Relaxed structures: P2/c ScNbO4(010) on P21 HfZrO4(001) [ferroelectric hafnia (100)]

1 cell of ScNbO4(010) on 1 of HfZrO4(001), with [100] along [100]; the film is strained by +4.8% and −0.7% in the plane and −2.2% along its normal. The learned potential PET-MAD placed the film on the substrate, for up to three pairs of terminations. DFT then relaxed up to 6 Å on each side of the interface, with the rest of the substrate held and the rest of the film rigid, and the same atoms of each slab alone.

The strained slab of P2/c ScNbO4(010) alone (8 Nb, 32 O and 8 Sc atoms), relaxed in r2SCAN+rVV10:
48
Lattice="5.0394 0 0 0 5.0603 0 0 0 34.56" pbc="T T F"
O 0.237 0.65 6.822
O 2.645 3.727 6.823
Sc 3.961 2.188 7.444
Nb 1.441 4.719 7.832
O 2.563 1.193 8.403
O 0.318 3.186 8.403
O 0.347 0.65 9.544
O 2.534 3.728 9.546
Nb 1.442 2.188 10.06
Sc 3.961 4.718 10.681
O 2.771 1.371 11.127
O 0.113 3.005 11.128
O 0.115 0.463 12.354
O 2.773 3.913 12.359
Sc 3.96 2.188 12.774
Nb 1.44 4.719 13.441
O 2.522 1.231 13.927
O 0.364 3.142 13.928
O 0.362 0.613 15.082
O 2.52 3.763 15.087
Nb 1.439 2.189 15.571
Sc 3.958 4.72 16.239
O 2.771 1.383 16.654
O 0.114 2.994 16.656
O 0.115 0.463 17.901
O 2.773 3.913 17.905
Sc 3.96 2.188 18.32
Nb 1.44 4.719 18.987
O 2.522 1.231 19.473
O 0.364 3.142 19.474
O 0.362 0.613 20.628
O 2.52 3.763 20.633
Nb 1.439 2.189 21.117
Sc 3.958 4.72 21.785
O 2.771 1.383 22.2
O 0.114 2.994 22.202
O 0.117 0.476 23.42
O 2.769 3.9 23.425
Sc 3.96 2.186 23.873
Nb 1.44 4.719 24.488
O 2.537 1.189 25.015
O 0.344 3.185 25.013
O 0.308 0.667 26.144
O 2.558 3.716 26.153
Nb 1.429 2.193 26.724
Sc 3.949 4.73 27.099
O 2.627 1.191 27.738
O 0.229 3.194 27.733

The interface (8 Hf, 8 Nb, 64 O, 8 Sc and 8 Zr atoms), relaxed in r2SCAN+rVV10:
96
Lattice="5.0394 0 0 0 5.0603 0 0 0 56" pbc="T T F"
O 0.007 1.216 6.95
O 2.485 3.902 7.14
Hf 1.207 2.496 7.88
Hf 3.809 0.032 8.062
O 2.71 1.572 8.746
O 0.101 3.769 8.988
O 0.096 1.246 9.534
O 2.776 4.206 9.875
Zr 3.832 2.51 10.491
Zr 1.189 0.005 10.782
O 2.172 1.769 11.372
O 4.861 3.786 11.805
O 4.843 1.26 12.109
O 2.172 4.335 12.588
Hf 1.163 2.516 13.11
Hf 3.87 5.046 13.445
O 2.861 1.805 13.967
O 0.201 3.782 14.493
O 0.192 1.254 14.662
O 2.894 4.362 15.205
Zr 3.859 2.51 15.736
Zr 1.175 5.04 16.066
O 2.14 1.832 16.596
O 4.842 3.784 17.139
O 4.833 1.252 17.309
O 2.173 4.335 17.835
Hf 1.164 2.516 18.357
Hf 3.871 5.046 18.692
O 2.862 1.805 19.214
O 0.202 3.782 19.739
O 0.193 1.254 19.909
O 2.895 4.362 20.452
Zr 3.86 2.51 20.983
Zr 1.176 5.04 21.313
O 2.141 1.832 21.843
O 4.841 3.786 22.368
O 4.841 1.252 22.582
O 2.177 4.322 23.075
Hf 1.164 2.523 23.616
Hf 3.861 5.043 23.941
O 2.834 1.777 24.475
O 0.182 3.785 24.958
O 0.148 1.25 25.236
O 2.858 4.309 25.684
Zr 3.826 2.52 26.271
Zr 1.185 5.047 26.56
O 2.147 1.781 27.099
O 4.922 3.758 27.562
O 4.826 1.151 28.002
O 2.349 4.263 28.305
Sc 1.226 2.542 28.856
Nb 3.884 4.956 29.198
O 2.721 1.459 29.748
O 4.934 3.581 30.057
O 4.857 0.928 30.785
O 2.588 3.899 30.884
Nb 3.564 2.334 31.442
Sc 1.017 4.735 31.982
O 2.267 1.422 32.438
O 4.924 3.062 32.558
O 4.934 0.497 33.686
O 2.277 3.947 33.682
Sc 1.083 2.223 34.102
Nb 3.602 4.752 34.769
O 2.526 1.268 35.256
O 4.684 3.179 35.255
O 4.681 0.647 36.415
O 2.524 3.797 36.41
Nb 3.601 2.222 36.899
Sc 1.081 4.751 37.566
O 2.275 1.417 37.983
O 4.933 3.028 37.981
O 4.934 0.497 39.233
O 2.277 3.947 39.228
Sc 1.083 2.223 39.648
Nb 3.602 4.752 40.315
O 2.526 1.268 40.802
O 4.684 3.179 40.801
O 4.681 0.647 41.961
O 2.524 3.797 41.956
Nb 3.601 2.222 42.445
Sc 1.081 4.751 43.112
O 2.275 1.417 43.529
O 4.933 3.028 43.528
O 2.279 3.934 44.748
O 4.93 0.51 44.753
Sc 1.083 2.224 45.201
Nb 3.602 4.751 45.816
O 2.506 1.226 46.341
O 4.699 3.221 46.343
O 4.72 0.694 47.481
O 2.47 3.743 47.472
Nb 3.591 2.217 48.052
Sc 1.071 4.741 48.427
O 2.391 1.217 49.061
O 4.788 3.22 49.065
